Relaxed structures: Pca21 CoAsS(100) on I41/a SrWO4(001)

1 cell of CoAsS(100) on 1 of SrWO4(001), with [010] along [100]; the film is strained by −2.4% and −2.6% in the plane and +1.0% along its normal. The learned potential PET-MAD placed the film on the substrate, for up to three pairs of terminations. DFT then relaxed up to 6 Å on each side of the interface, with the rest of the substrate held and the rest of the film rigid, and the same atoms of each slab alone.

The interface (16 As, 16 Co, 28 O, 16 S, 7 Sr and 7 W atoms), relaxed in r2SCAN+rVV10:
90
Lattice="5.4062 0 0 0 5.4062 0 0 0 56" pbc="T T F"
O 4.549 1.18 6.978
O 0.85 4.234 6.976
Sr 2.697 2.704 7.928
W 5.401 0.002 7.977
O 1.288 0.875 8.896
O 4.111 4.533 8.894
O 4.134 1.89 9.883
O 1.267 3.517 9.884
W 5.404 2.703 10.845
Sr 2.701 0 10.857
O 0.777 1.449 11.844
O 4.627 3.958 11.845
O 3.48 1.431 12.844
O 1.926 3.975 12.844
Sr 0 0 13.833
W 2.703 2.703 13.833
O 1.431 1.926 14.821
O 3.975 3.48 14.821
O 3.975 0.777 15.805
O 1.431 4.629 15.805
W 2.703 0 16.793
Sr 0 2.703 16.793
O 1.926 1.272 17.782
O 3.48 4.134 17.782
O 4.629 1.272 18.765
O 0.777 4.134 18.765
W 0 0 19.754
Sr 2.703 2.703 19.754
O 1.272 0.777 20.742
O 4.134 4.629 20.742
O 4.129 1.923 21.72
O 1.275 3.483 21.719
Sr 2.696 0 22.741
W 5.402 2.708 22.693
O 0.767 1.436 23.679
O 4.633 3.99 23.665
O 3.463 1.459 24.739
O 1.928 3.929 24.761
Sr 5.394 0.017 25.562
W 2.722 2.701 25.806
O 4.07 3.432 26.716
O 1.553 1.788 26.83
S 3.975 0.578 28.13
As 1.295 4.554 28.125
Co 1.998 1.237 28.824
Co 4.596 3.95 28.78
As 5.284 1.87 29.417
S 2.588 3.303 29.433
S 2.56 0.615 30.865
As 5.281 4.585 30.855
Co 1.98 3.955 31.518
Co 4.562 1.25 31.564
As 1.264 1.889 32.229
S 3.979 3.307 32.215
S 3.97 0.604 33.661
As 1.27 4.585 33.651
Co 4.564 3.953 34.303
Co 1.974 1.254 34.365
As 5.262 1.884 35.019
S 2.562 3.308 35.008
As 5.262 4.588 36.45
S 2.563 0.606 36.459
Co 1.972 3.958 37.102
Co 4.562 1.252 37.163
As 1.269 1.882 37.816
S 3.97 3.306 37.805
As 1.27 4.585 39.249
S 3.97 0.604 39.259
Co 4.564 3.953 39.901
Co 1.974 1.254 39.963
As 5.262 1.884 40.616
S 2.562 3.308 40.605
As 5.262 4.588 42.047
S 2.563 0.606 42.057
Co 1.972 3.958 42.699
Co 4.562 1.252 42.761
As 1.269 1.882 43.414
S 3.97 3.306 43.403
As 1.262 4.596 44.843
S 3.97 0.596 44.854
Co 1.986 1.256 45.541
Co 4.557 3.954 45.477
As 5.292 1.896 46.194
S 2.571 3.309 46.17
S 2.569 0.609 47.724
As 5.278 4.586 47.693
Co 4.577 1.302 48.226
Co 2.018 3.922 48.153
As 1.187 1.953 48.944
S 3.942 3.296 49.001

The strained slab of Pca21 CoAsS(100) alone (16 As, 16 Co and 16 S atoms), relaxed in r2SCAN+rVV10:
48
Lattice="5.4062 0 0 0 5.4062 0 0 0 34.56" pbc="T T F"
S 3.878 0.59 6.821
As 1.133 4.637 6.803
Co 1.968 1.224 7.648
Co 4.532 4 7.588
As 5.224 1.881 8.134
S 2.519 3.332 8.098
S 2.537 0.62 9.626
As 5.263 4.6 9.61
Co 4.531 1.259 10.309
Co 1.95 3.96 10.256
As 1.234 1.896 10.978
S 3.948 3.31 10.955
S 3.943 0.604 12.408
As 1.243 4.586 12.398
Co 1.947 1.254 13.113
Co 4.537 3.954 13.05
As 5.236 1.884 13.766
S 2.536 3.309 13.755
S 2.536 0.606 15.207
As 5.235 4.589 15.197
Co 1.945 3.958 15.849
Co 4.536 1.252 15.91
As 1.242 1.883 16.563
S 3.943 3.306 16.552
S 3.943 0.604 18.006
As 1.243 4.586 17.996
Co 4.537 3.954 18.648
Co 1.947 1.254 18.71
As 5.236 1.884 19.363
S 2.536 3.309 19.352
S 2.536 0.606 20.804
As 5.235 4.589 20.795
Co 1.945 3.958 21.446
Co 4.536 1.252 21.508
As 1.242 1.883 22.161
S 3.943 3.306 22.15
S 3.943 0.597 23.602
As 1.235 4.596 23.59
Co 4.53 3.954 24.224
Co 1.96 1.256 24.288
As 5.266 1.896 24.941
S 2.544 3.309 24.917
As 5.252 4.586 26.44
S 2.542 0.61 26.471
Co 1.991 3.922 26.9
Co 4.55 1.302 26.973
As 1.16 1.953 27.691
S 3.916 3.297 27.748
